Relaxed structures: In0.25Ga0.75As0.3125Sb0.6875/In0.1875Al0.8125As on InP(001)

Each layer is strained to the substrate's lattice, and an alloy is one quasirandom cell.

Bulk In0.25Ga0.75As0.3125Sb0.6875, strained in its (001) plane (5 As, 12 Ga, 4 In and 11 Sb atoms), relaxed in r2SCAN+rVV10:
32
Lattice="8.3226 0 0 0 8.3226 0 0 0 12.4949" pbc="T T T"
Ga 4.086 4.18 0.573
Ga 0.079 4.287 0.633
Ga 4.151 8.297 0.676
In 8.274 8.212 0.76
Sb 6.233 4.179 2.069
As 6.1 8.309 2.153
Sb 2.096 4.197 2.299
Sb 2.165 8.305 2.398
In 6.227 2 3.797
In 6.213 6.323 3.821
Ga 2.094 2.11 3.906
Ga 2.11 6.224 3.923
Sb 0.084 6.275 5.533
Sb 0.069 2.046 5.551
Sb 4.096 2.058 5.573
Sb 4.083 6.267 5.554
Ga 0.045 4.171 7.078
Ga 4.144 4.186 7.058
Ga 0.153 8.309 7.191
Ga 4.037 8.296 7.176
Sb 6.232 4.263 8.574
Sb 6.244 8.228 8.598
Sb 2.123 4.161 8.681
As 2.112 8.296 8.715
Ga 2.188 1.978 10.148
In 6.121 2.095 10.233
Ga 2.105 6.314 10.216
Ga 6.224 6.234 10.286
As 0.024 6.199 11.595
Sb 0.114 2.136 11.69
As 4.137 6.271 11.684
As 4.032 2.043 11.775

A superlattice of the two layers (20 Al, 30 As, 17 Ga, 11 In and 18 Sb atoms), relaxed in r2SCAN:
96
Lattice="8.3226 0 0 0 8.3226 0 0 0 35.5326" pbc="T T T"
Ga 0.041 4.155 0.631
Ga 4.182 0.005 0.712
In 8.282 0.011 0.701
Ga 4.146 4.154 0.698
As 6.141 0.005 2.158
Sb 6.275 4.152 2.169
Sb 2.073 4.145 2.294
Sb 2.154 0.022 2.372
In 6.233 1.971 3.849
In 6.25 6.348 3.826
Ga 2.095 2.105 3.936
Ga 2.077 6.225 3.859
Sb 0.101 6.279 5.534
Sb 4.068 6.27 5.492
Sb 0.077 2.038 5.574
Sb 4.095 2.052 5.589
Ga 4.145 4.206 7.029
Ga 0.045 4.174 7.073
Ga 0.165 8.303 7.189
Ga 4.037 8.273 7.152
Sb 6.227 4.265 8.556
Sb 6.246 8.224 8.569
Sb 2.127 4.163 8.659
As 2.12 8.289 8.69
Ga 2.19 1.97 10.111
In 6.125 2.088 10.207
Ga 2.104 6.317 10.181
Ga 6.228 6.24 10.257
As 0.03 6.214 11.559
As 4.133 6.281 11.631
As 4.026 2.029 11.73
Sb 0.124 2.127 11.661
Ga 4.073 4.183 12.978
Ga 0.105 4.297 13.073
Ga 4.138 8.288 13.138
In 8.277 8.209 13.242
Sb 6.222 4.181 14.435
As 6.086 8.298 14.612
Sb 2.127 4.218 14.737
Sb 2.168 8.287 14.883
In 6.199 2.044 16.178
In 6.162 6.27 16.227
Ga 2.112 2.131 16.331
Ga 2.145 6.206 16.426
Sb 0.039 2.165 17.887
Sb 0.027 6.157 17.908
Sb 4.114 2.093 17.99
Sb 4.127 6.237 18.074
In 0.012 0.005 19.585
Al 4.135 0.026 19.605
Al 4.158 4.141 19.616
Al 8.317 4.155 19.599
As 6.132 0.011 21.032
As 2.086 4.155 20.98
As 6.228 4.154 20.974
As 2.179 0.009 21.073
Al 6.189 6.235 22.346
Al 2.119 2.098 22.375
Al 6.194 2.091 22.363
Al 2.122 6.227 22.362
As 8.315 2.082 23.606
As 8.313 6.244 23.59
As 4.16 2.094 23.796
As 4.16 6.232 23.788
Al 4.159 0 25.166
Al 4.16 4.164 25.161
In 8.315 4.167 25.168
In 8.318 8.32 25.167
As 2.176 0 26.633
As 6.139 0 26.636
As 2.189 4.164 26.616
As 6.125 4.164 26.619
Al 2.126 2.092 27.963
Al 6.192 2.093 27.963
Al 2.127 6.233 27.965
Al 6.191 6.232 27.965
As 8.32 2.177 29.23
As 8.32 6.148 29.229
As 4.16 2.074 29.378
As 4.16 6.252 29.381
Al 4.166 0.002 30.747
In 8.316 0 30.703
Al 0 4.164 30.69
Al 4.159 4.162 30.709
As 2.089 4.164 32.061
As 6.231 4.165 32.057
As 2.17 0 32.169
As 6.153 -0.001 32.193
Al 2.11 2.105 33.452
Al 6.215 2.122 33.463
Al 2.111 6.219 33.458
Al 6.214 6.204 33.473
As 0.008 2.164 34.732
As 0.01 6.164 34.747
As 4.157 2.092 34.852
As 4.154 6.23 34.864
